Relaxed structures from a DFT study of CH4 adsorbed on Si(100)-(2×1), with one F on each dimer atom

They can include metastable forms and reference structures, such as a clean host or a free molecule. Learned potentials proposed many of the starting structures, and made any amorphous part.

A slab (CF8H20Si56), relaxed in r2SCAN+rVV10 with the first 32 atoms held:
85
Lattice="10.8715 0 0 0 10.8715 0 0 0 27" pbc="T T F"
H 0.805 0.805 5.004
H 6.24 0.804 5
H 1.912 1.912 5.004
H 7.35 1.914 5
H 3.523 3.523 5.004
H 8.957 3.522 5
H 4.63 4.63 5.004
H 10.068 4.632 5
H 0.804 6.24 5
H 6.241 6.241 5.004
H 7.348 7.348 5.004
H 1.914 7.35 5
H 3.522 8.957 5
H 8.959 8.959 5.004
H 4.632 10.068 5
H 10.066 10.066 5.004
Si 0 0 5.927
Si 5.436 0 5.927
Si 2.718 2.718 5.927
Si 8.154 2.718 5.927
Si 0 5.436 5.927
Si 5.436 5.436 5.927
Si 2.718 8.154 5.927
Si 8.154 8.154 5.927
Si 4.077 1.359 7.286
Si 9.513 1.359 7.286
Si 1.359 4.077 7.286
Si 6.795 4.077 7.286
Si 4.077 6.795 7.286
Si 9.513 6.795 7.286
Si 1.359 9.513 7.286
Si 6.795 9.513 7.286
Si 8.136 0.019 8.643
Si 5.455 2.7 8.642
Si 10.853 2.736 8.643
Si 8.171 5.417 8.642
Si 2.699 5.458 8.643
Si 0.022 8.135 8.643
Si 5.414 8.174 8.643
Si 2.737 10.85 8.643
Si 1.358 1.355 9.931
Si 4.078 4.082 9.931
Si 6.79 6.794 9.931
Si 9.517 9.514 9.931
Si 6.793 1.357 10.065
Si 9.513 4.078 10.064
Si 1.365 6.801 10.07
Si 4.073 9.509 10.071
Si 2.718 2.718 11.25
Si 8.154 8.154 11.25
Si 5.43 5.441 11.267
Si 0.006 10.866 11.267
Si 8.153 2.717 11.451
Si 0.003 5.439 11.45
Si 2.719 8.155 11.478
Si 5.433 10.869 11.455
Si 9.564 1.306 12.721
Si 4.02 1.414 12.718
Si 1.415 4.025 12.715
Si 6.742 4.128 12.721
Si 9.46 6.851 12.714
Si 6.849 9.456 12.718
Si 4.133 6.741 12.754
Si 1.305 9.569 12.755
Si 2.21 0.528 13.933
Si 0.493 2.229 13.919
Si 4.938 3.213 13.923
Si 3.221 4.916 13.932
Si 7.664 5.929 13.919
Si 5.963 7.645 13.933
Si 10.351 8.657 13.932
Si 8.648 10.374 13.923
F 0.106 2.622 15.423
F 5.326 2.82 15.427
F 2.82 5.25 15.446
F 8.058 5.542 15.423
F 10.683 8.255 15.446
F 8.255 10.762 15.427
F 2.598 0.209 15.453
F 5.643 8.033 15.453
H 2.772 8.207 15.576
C 2.832 8.279 16.665
H 3.588 9.013 16.93
H 3.101 7.306 17.068
H 1.864 8.587 17.052

A slab (CF8H20Si56), relaxed in r2SCAN+rVV10 with the first 32 atoms held:
85
Lattice="10.8715 0 0 0 10.8715 0 0 0 27" pbc="T T F"
H 0.805 0.805 5.004
H 6.24 0.804 5
H 1.912 1.912 5.004
H 7.35 1.914 5
H 3.523 3.523 5.004
H 8.957 3.522 5
H 4.63 4.63 5.004
H 10.068 4.632 5
H 0.804 6.24 5
H 6.241 6.241 5.004
H 7.348 7.348 5.004
H 1.914 7.35 5
H 3.522 8.957 5
H 8.959 8.959 5.004
H 4.632 10.068 5
H 10.066 10.066 5.004
Si 0 0 5.927
Si 5.436 0 5.927
Si 2.718 2.718 5.927
Si 8.154 2.718 5.927
Si 0 5.436 5.927
Si 5.436 5.436 5.927
Si 2.718 8.154 5.927
Si 8.154 8.154 5.927
Si 4.077 1.359 7.286
Si 9.513 1.359 7.286
Si 1.359 4.077 7.286
Si 6.795 4.077 7.286
Si 4.077 6.795 7.286
Si 9.513 6.795 7.286
Si 1.359 9.513 7.286
Si 6.795 9.513 7.286
Si 8.134 0.018 8.643
Si 5.456 2.696 8.642
Si 10.852 2.74 8.642
Si 8.174 5.418 8.643
Si 2.696 5.456 8.642
Si 0.018 8.134 8.643
Si 5.418 8.174 8.643
Si 2.74 10.852 8.642
Si 1.361 1.362 9.926
Si 4.075 4.075 9.926
Si 6.798 6.798 9.933
Si 9.51 9.51 9.933
Si 6.795 1.356 10.069
Si 9.513 4.08 10.069
Si 1.356 6.795 10.07
Si 4.08 9.513 10.069
Si 0.002 0.003 11.248
Si 5.433 5.434 11.248
Si 2.718 2.718 11.257
Si 8.155 8.153 11.271
Si 8.154 2.718 11.456
Si 10.868 5.44 11.467
Si 2.718 8.154 11.456
Si 5.44 10.868 11.466
Si 9.572 1.304 12.718
Si 4.022 1.414 12.727
Si 1.414 4.022 12.727
Si 6.735 4.133 12.716
Si 4.132 6.736 12.717
Si 9.456 6.852 12.749
Si 6.852 9.455 12.745
Si 1.303 9.573 12.716
Si 2.214 0.502 13.927
Si 0.502 2.215 13.927
Si 4.934 3.222 13.927
Si 3.222 4.934 13.927
Si 7.643 5.927 13.939
Si 5.927 7.645 13.938
Si 10.381 8.664 13.939
Si 8.663 10.38 13.938
F 2.6 0.11 15.431
F 0.11 2.601 15.431
F 5.327 2.837 15.431
F 2.836 5.327 15.431
F 8.025 5.472 15.427
F 5.478 8.034 15.425
F 10.835 8.282 15.426
F 8.274 10.828 15.426
H 8.131 8.177 16.158
C 8.242 8.051 17.236
H 9.014 7.312 17.43
H 7.292 7.718 17.646
H 8.52 9.009 17.669

A slab (CF8H20Si56), relaxed in r2SCAN+rVV10 with the first 32 atoms held:
85
Lattice="10.8715 0 0 0 10.8715 0 0 0 27" pbc="T T F"
H 0.805 0.805 5.004
H 6.24 0.804 5
H 1.912 1.912 5.004
H 7.35 1.914 5
H 3.523 3.523 5.004
H 8.957 3.522 5
H 4.63 4.63 5.004
H 10.068 4.632 5
H 0.804 6.24 5
H 6.241 6.241 5.004
H 7.348 7.348 5.004
H 1.914 7.35 5
H 3.522 8.957 5
H 8.959 8.959 5.004
H 4.632 10.068 5
H 10.066 10.066 5.004
Si 0 0 5.927
Si 5.436 0 5.927
Si 2.718 2.718 5.927
Si 8.154 2.718 5.927
Si 0 5.436 5.927
Si 5.436 5.436 5.927
Si 2.718 8.154 5.927
Si 8.154 8.154 5.927
Si 4.077 1.359 7.286
Si 9.513 1.359 7.286
Si 1.359 4.077 7.286
Si 6.795 4.077 7.286
Si 4.077 6.795 7.286
Si 9.513 6.795 7.286
Si 1.359 9.513 7.286
Si 6.795 9.513 7.286
Si 8.135 0.022 8.643
Si 5.458 2.699 8.643
Si 10.85 2.738 8.643
Si 8.173 5.414 8.643
Si 2.7 5.455 8.643
Si 0.019 8.136 8.643
Si 5.417 8.171 8.643
Si 2.736 10.853 8.643
Si 1.355 1.358 9.931
Si 4.082 4.078 9.931
Si 6.794 6.79 9.931
Si 9.514 9.517 9.931
Si 6.8 1.365 10.07
Si 9.509 4.073 10.071
Si 1.358 6.793 10.065
Si 4.078 9.513 10.064
Si 10.867 0.005 11.267
Si 2.718 2.718 11.25
Si 5.441 5.431 11.267
Si 8.154 8.154 11.25
Si 5.439 0.003 11.451
Si 8.155 2.719 11.478
Si 10.869 5.433 11.455
Si 2.717 8.153 11.452
Si 4.024 1.415 12.715
Si 1.414 4.02 12.719
Si 4.128 6.742 12.722
Si 9.456 6.849 12.718
Si 6.851 9.46 12.715
Si 1.306 9.564 12.722
Si 9.568 1.305 12.754
Si 6.741 4.133 12.754
Si 2.228 0.494 13.92
Si 0.526 2.21 13.933
Si 4.916 3.221 13.932
Si 3.212 4.938 13.923
Si 7.646 5.962 13.933
Si 5.93 7.664 13.92
Si 10.374 8.648 13.923
Si 8.657 10.352 13.932
F 2.621 0.106 15.423
F 5.248 2.82 15.447
F 2.82 5.327 15.427
F 5.542 8.056 15.423
F 10.762 8.256 15.427
F 8.257 10.685 15.446
F 0.205 2.597 15.453
F 8.035 5.641 15.453
H 8.2 2.769 15.594
C 8.265 2.839 16.682
H 9.024 3.57 16.946
H 8.532 1.864 17.082
H 7.299 3.148 17.074
